Relaxed structures from a DFT study of one Bi atom on free-standing monolayer 1H-WS2 with two neighbouring S vacancies in the upper face

They can include metastable forms and reference structures, such as a clean host or a free molecule. Learned potentials proposed many of the starting structures, and made any amorphous part.

A slab (BiS52W27, net moment 1 μB), relaxed in r2SCAN+rVV10:
80
Lattice="14.2655 8.2362 0 -14.2655 8.2362 0 0 0 17" pbc="T T F"
S -0.794 1.407 6.546
S 2.374 1.403 6.67
S -5.551 4.142 6.705
S -2.391 4.127 6.654
S 0.807 4.115 6.666
S 3.966 4.135 6.714
S 7.133 4.132 6.722
S -10.301 6.882 6.698
S -7.128 6.886 6.718
S -3.961 6.884 6.715
S -0.791 6.886 6.704
S 2.378 6.874 6.718
S 5.543 6.879 6.72
S 8.708 6.876 6.698
S 11.901 6.88 6.677
S -8.716 9.63 6.719
S -5.541 9.631 6.73
S -2.371 9.636 6.73
S 0.791 9.63 6.73
S 3.96 9.624 6.726
S 7.132 9.63 6.709
S 10.304 9.648 6.654
S -3.95 12.376 6.728
S -0.775 12.387 6.736
S 2.369 12.372 6.717
S 5.545 12.372 6.719
S 0.749 15.132 6.725
W -2.316 2.27 8.166
W 0.716 2.254 8.171
W -0.794 5.016 8.228
W -11.909 7.796 8.224
W 10.313 7.813 8.227
W 13.44 7.933 8.202
W 3.951 2.307 8.27
W -3.954 5.036 8.261
W 2.369 5.029 8.269
W 5.546 5.049 8.283
W -7.129 5.052 8.277
W 8.722 5.057 8.277
W -8.722 7.798 8.276
W -5.543 7.794 8.286
W -2.373 7.79 8.279
W 0.792 7.785 8.28
W 3.959 7.789 8.286
W 7.137 7.799 8.272
W -7.134 10.541 8.289
W -3.957 10.548 8.293
W -0.788 10.548 8.294
W 2.379 10.545 8.29
W 5.553 10.54 8.282
W 8.735 10.546 8.257
W -2.369 13.314 8.282
W 0.824 13.311 8.292
W 3.951 13.292 8.278
S 2.28 1.384 9.785
S 0.739 4.041 9.783
S -5.533 4.129 9.831
S -2.333 4.051 9.779
S 3.949 4.127 9.84
S 7.136 4.141 9.846
S -0.792 6.836 9.821
S -10.333 6.891 9.822
S -7.136 6.88 9.842
S -3.95 6.859 9.839
S 2.367 6.856 9.843
S 5.554 6.882 9.843
S 8.741 6.903 9.821
S 11.898 6.964 9.796
S -8.735 9.625 9.842
S 0.794 9.617 9.85
S 3.968 9.623 9.848
S 7.157 9.629 9.834
S 10.392 9.632 9.778
S -3.955 12.393 9.846
S -0.779 12.406 9.847
S 5.548 12.376 9.839
S -5.546 9.625 9.852
S -2.372 9.622 9.852
S 2.387 12.385 9.858
Bi 0.661 15.328 10.454

A slab (BiS52W27, net moment 1 μB), relaxed in r2SCAN+rVV10:
80
Lattice="14.2655 8.2362 0 -14.2655 8.2362 0 0 0 17" pbc="T T F"
Bi -0.882 1.384 5.585
S 0.768 15.087 8.05
S -0.826 1.345 8.14
S 2.383 1.382 8.156
S -2.409 4.108 8.204
S 0.801 4.106 8.196
S -10.313 6.876 8.19
S 11.893 6.868 8.151
S 10.278 9.62 8.214
S -0.79 12.348 8.215
S 2.344 12.345 8.208
S -5.568 4.116 8.267
S 3.961 4.107 8.28
S 7.122 4.117 8.297
S -7.147 6.869 8.272
S -3.982 6.868 8.274
S -0.807 6.865 8.255
S 2.373 6.857 8.275
S 5.54 6.855 8.297
S 8.713 6.862 8.275
S -8.732 9.619 8.278
S -5.564 9.613 8.295
S -2.39 9.613 8.276
S 0.778 9.603 8.266
S 3.949 9.6 8.278
S 7.12 9.602 8.279
S 5.539 12.345 8.254
S -3.973 12.354 8.272
W -0.769 15.985 9.625
W -2.356 2.244 9.711
W 0.75 2.213 9.671
W -11.994 7.764 9.657
W 0.771 13.361 9.71
W 3.911 2.258 9.818
W -7.155 5.034 9.827
W -3.968 5.018 9.815
W -0.803 4.987 9.77
W 2.354 5.005 9.817
W 8.724 5.04 9.844
W -8.76 7.779 9.813
W -5.566 7.774 9.846
W -2.387 7.773 9.831
W 0.779 7.768 9.827
W 3.947 7.774 9.849
W 7.136 7.779 9.848
W 10.355 7.795 9.785
W -3.964 10.532 9.846
W -0.794 10.542 9.822
W 2.352 10.538 9.818
W 5.532 10.527 9.835
W 8.722 10.519 9.825
W -2.347 13.31 9.783
W 3.916 13.287 9.769
W 5.532 5.023 9.858
W -7.154 10.522 9.856
S -2.344 4.027 11.325
S 0.734 3.987 11.31
S -10.456 6.882 11.301
S -12.088 9.486 11.309
S 10.397 9.601 11.347
S 2.308 12.447 11.324
S -0.749 12.456 11.336
S -2.209 15.192 11.318
S -5.553 4.114 11.385
S 3.914 4.08 11.397
S 7.131 4.121 11.415
S -3.966 6.841 11.394
S -0.802 6.811 11.366
S 2.348 6.834 11.395
S -7.18 6.861 11.393
S 5.54 6.863 11.414
S 8.772 6.887 11.383
S -8.776 9.59 11.396
S -5.556 9.609 11.411
S -2.37 9.617 11.396
S 0.779 9.616 11.387
S 3.935 9.628 11.397
S 7.136 9.617 11.4
S -3.92 12.392 11.383
S 5.493 12.38 11.369

A slab (BiS52W27, net moment 1 μB), relaxed in r2SCAN+rVV10:
80
Lattice="14.2655 8.2362 0 -14.2655 8.2362 0 0 0 17" pbc="T T F"
Bi -13.345 8.757 5.277
S -0.821 1.361 8.354
S 0.77 15.078 8.354
S -2.401 4.107 8.507
S 0.8 4.101 8.5
S -10.312 6.876 8.5
S -11.896 9.602 8.481
S 10.306 9.624 8.516
S -0.777 12.347 8.516
S 2.358 12.336 8.507
S -2.355 15.111 8.456
S -5.556 4.117 8.569
S 3.964 4.096 8.593
S 2.382 6.847 8.58
S 5.552 6.849 8.603
S -7.143 6.873 8.58
S -3.975 6.869 8.58
S -0.799 6.87 8.557
S 8.728 6.864 8.579
S -8.735 9.619 8.593
S -5.557 9.617 8.603
S -2.382 9.615 8.581
S 0.789 9.599 8.569
S 3.963 9.593 8.58
S 7.137 9.599 8.581
S 5.552 12.343 8.557
S -7.133 12.352 8.608
S -3.955 12.361 8.579
W 13.541 7.817 9.905
W -2.306 2.25 10.013
W 0.698 2.206 9.979
W -12.005 7.735 9.979
W 0.797 13.348 10.013
W 3.906 2.253 10.139
W -7.144 5.034 10.13
W -3.96 5.017 10.121
W -0.797 4.995 10.074
W 2.359 4.996 10.126
W -8.758 7.779 10.126
W -2.378 7.776 10.136
W 0.789 7.766 10.13
W 10.374 7.804 10.085
W -0.781 10.541 10.126
W 2.367 10.532 10.121
W 5.546 10.523 10.136
W 8.739 10.523 10.126
W -2.319 13.316 10.085
W 3.928 13.282 10.074
W 5.539 5.019 10.167
W -5.558 7.777 10.153
W 3.958 7.768 10.153
W 7.151 7.778 10.152
W -7.148 10.522 10.167
W -3.953 10.537 10.152
W -5.527 13.28 10.151
S 2.151 1.24 11.603
S -2.33 4.032 11.629
S 0.728 3.987 11.615
S -10.447 6.871 11.615
S 10.422 9.612 11.638
S 2.329 12.436 11.629
S -0.729 12.454 11.638
S -2.168 15.219 11.591
S -5.544 4.113 11.69
S 3.919 4.079 11.709
S 7.144 4.123 11.723
S -3.956 6.843 11.699
S -0.794 6.815 11.672
S 2.357 6.83 11.698
S -7.17 6.86 11.698
S 5.553 6.862 11.719
S 8.792 6.892 11.687
S -8.772 9.588 11.709
S -5.545 9.612 11.719
S -2.359 9.62 11.7
S 0.792 9.612 11.69
S 3.95 9.622 11.699
S 7.153 9.617 11.7
S -3.899 12.401 11.687
S 5.507 12.375 11.672
